Relaxed crystal structures

VCr2CoAs3 (P-3m1), relaxed in r2SCAN+rVV10:
{"group": "P-3m1", "cell": {"a": 3.925, "c": 15.822}, "sites": [["V", "1a", 0, 0, 0], ["V", "1b", 0, 0, 0.5], ["Cr", "2d", "1/3", "2/3", 0.1537], ["Cr", "2d", "1/3", "2/3", 0.3442], ["Co", "2d", "1/3", "2/3", 0.7576], ["As", "2c", 0, 0, 0.2522], ["As", "2d", "1/3", "2/3", 0.5828], ["As", "2d", "1/3", "2/3", 0.9163]]}

VCr2CoAs3 (C2/m), relaxed in r2SCAN+rVV10:
{"group": "C2/m", "cell": {"a": 13.311, "b": 3.662, "c": 9.074, "beta": 105.8}, "sites": [["Cr", "2a", 0, 0, 0], ["Cr", "2d", 0, 0.5, 0.5], ["Cr", "4i", 0.8317, 0, 0.1659], ["V", "4i", 0.6492, 0, 0.2836], ["Co", "4i", 0.1813, 0, 0.4934], ["As", "4i", 0.6358, 0, 0.0118], ["As", "4i", 0.0229, 0, 0.2941], ["As", "4i", 0.2993, 0, 0.3392]]}

VCr2CoAs3 (C2/m), relaxed in r2SCAN+rVV10:
{"group": "C2/m", "cell": {"a": 19.548, "b": 3.775, "c": 5.776, "beta": 92.36}, "sites": [["Co", "4i", 0.2757, 0, 0.155], ["As", "4i", 0.2851, 0, 0.7442], ["V", "4i", 0.8363, 0, 0.4866], ["Cr", "4i", 0.8537, 0, 0.9873], ["As", "4i", 0.3922, 0, 0.2547], ["As", "4i", 0.9515, 0, 0.7364], ["Cr", "2b", 0, 0.5, 0], ["Cr", "2d", 0, 0.5, 0.5]]}

VCr2CoAs3 (C2/m), relaxed in r2SCAN+rVV10:
{"group": "C2/m", "cell": {"a": 19.431, "b": 3.645, "c": 5.996, "beta": 93.47}, "sites": [["Co", "4i", 0.2747, 0, 0.1306], ["As", "4i", 0.2895, 0, 0.7389], ["Cr", "4i", 0.831, 0, 0.4756], ["V", "4i", 0.856, 0, 0.9758], ["As", "4i", 0.3938, 0, 0.2459], ["As", "4i", 0.9505, 0, 0.7356], ["Cr", "2b", 0, 0.5, 0], ["Cr", "2d", 0, 0.5, 0.5]]}

VCr2CoAs3 (C2/m), relaxed in r2SCAN+rVV10:
{"group": "C2/m", "cell": {"a": 12.988, "b": 3.724, "c": 9.035, "beta": 103.33}, "sites": [["Co", "2a", 0, 0, 0], ["Co", "2c", 0, 0, 0.5], ["Cr", "4i", 0.2165, 0, 0.1604], ["Cr", "4i", 0.4402, 0, 0.2975], ["V", "4i", 0.3515, 0, 0.5502], ["As", "4i", 0.3686, 0, 0.0178], ["As", "4i", 0.0612, 0, 0.2726], ["As", "4i", 0.8165, 0, 0.3478]]}

VCr2CoAs3 (C2/m), relaxed in r2SCAN+rVV10:
{"group": "C2/m", "cell": {"a": 96.474, "b": 3.673, "c": 5.941, "beta": 90.56}, "sites": [["Co", "4i", 0.2544, 0, 0.1425], ["Co", "4i", 0.2814, 0, 0.6469], ["Co", "4i", 0.7901, 0, 0.3644], ["Co", "4i", 0.817, 0, 0.8736], ["Co", "4i", 0.3259, 0, 0.1486], ["V", "4i", 0.7629, 0, 0.4756], ["V", "4i", 0.7729, 0, 0.9774], ["V", "4i", 0.2988, 0, 0.0356], ["V", "4i", 0.3082, 0, 0.5332], ["V", "4i", 0.8432, 0, 0.9766], ["As", "4i", 0.2588, 0, 0.7628], ["As", "4i", 0.277, 0, 0.2655], ["As", "4i", 0.7945, 0, 0.7471], ["As", "4i", 0.8131, 0, 0.2565], ["As", "4i", 0.3301, 0, 0.7546], ["As", "4i", 0.35, 0, 0.2521], ["As", "4i", 0.8611, 0, 0.6963], ["As", "4i", 0.8817, 0, 0.2105], ["As", "4i", 0.3929, 0, 0.7495], ["As", "4i", 0.4138, 0, 0.246], ["As", "4i", 0.9249, 0, 0.7298], ["As", "4i", 0.9461, 0, 0.2374], ["As", "4i", 0.4571, 0, 0.7466], ["As", "4i", 0.4783, 0, 0.2478], ["As", "4i", 0.9894, 0, 0.7474], ["Cr", "4i", 0.8369, 0, 0.4758], ["Cr", "4i", 0.3703, 0, 0.974], ["Cr", "4i", 0.3728, 0, 0.4748], ["Cr", "4i", 0.9042, 0, 0.9866], ["Cr", "4i", 0.9022, 0, 0.486], ["Cr", "4i", 0.4352, 0, 0.9897], ["Cr", "4i", 0.4358, 0, 0.4896], ["Cr", "4i", 0.9679, 0, 0.9952], ["Cr", "4i", 0.9676, 0, 0.4951], ["Cr", "2b", 0, 0.5, 0], ["Cr", "2d", 0, 0.5, 0.5]]}

VCr2CoAs3 (P21/m), relaxed in r2SCAN+rVV10:
{"group": "P2_1/m", "cell": {"a": 5.871, "b": 3.667, "c": 19.356, "beta": 89.75}, "sites": [["V", "2e", 0.0085, 0.25, 0.2521], ["V", "2e", 0.9751, 0.25, 0.6132], ["Cr", "2e", 0.4552, 0.25, 0.5694], ["Cr", "2e", 0.4985, 0.25, 0.9132], ["Cr", "2e", 0.5107, 0.25, 0.2209], ["Cr", "2e", 1.0125, 0.25, 0.9291], ["Co", "2e", 0.3581, 0.25, 0.3493], ["Co", "2e", 0.8498, 0.25, 0.4766], ["As", "2e", 0.2171, 0.25, 0.812], ["As", "2e", 0.2189, 0.25, 0.1295], ["As", "2e", 0.236, 0.25, 0.4575], ["As", "2e", 0.7047, 0.25, 0.7155], ["As", "2e", 0.7222, 0.25, 0.026], ["As", "2e", 0.741, 0.25, 0.3547]]}
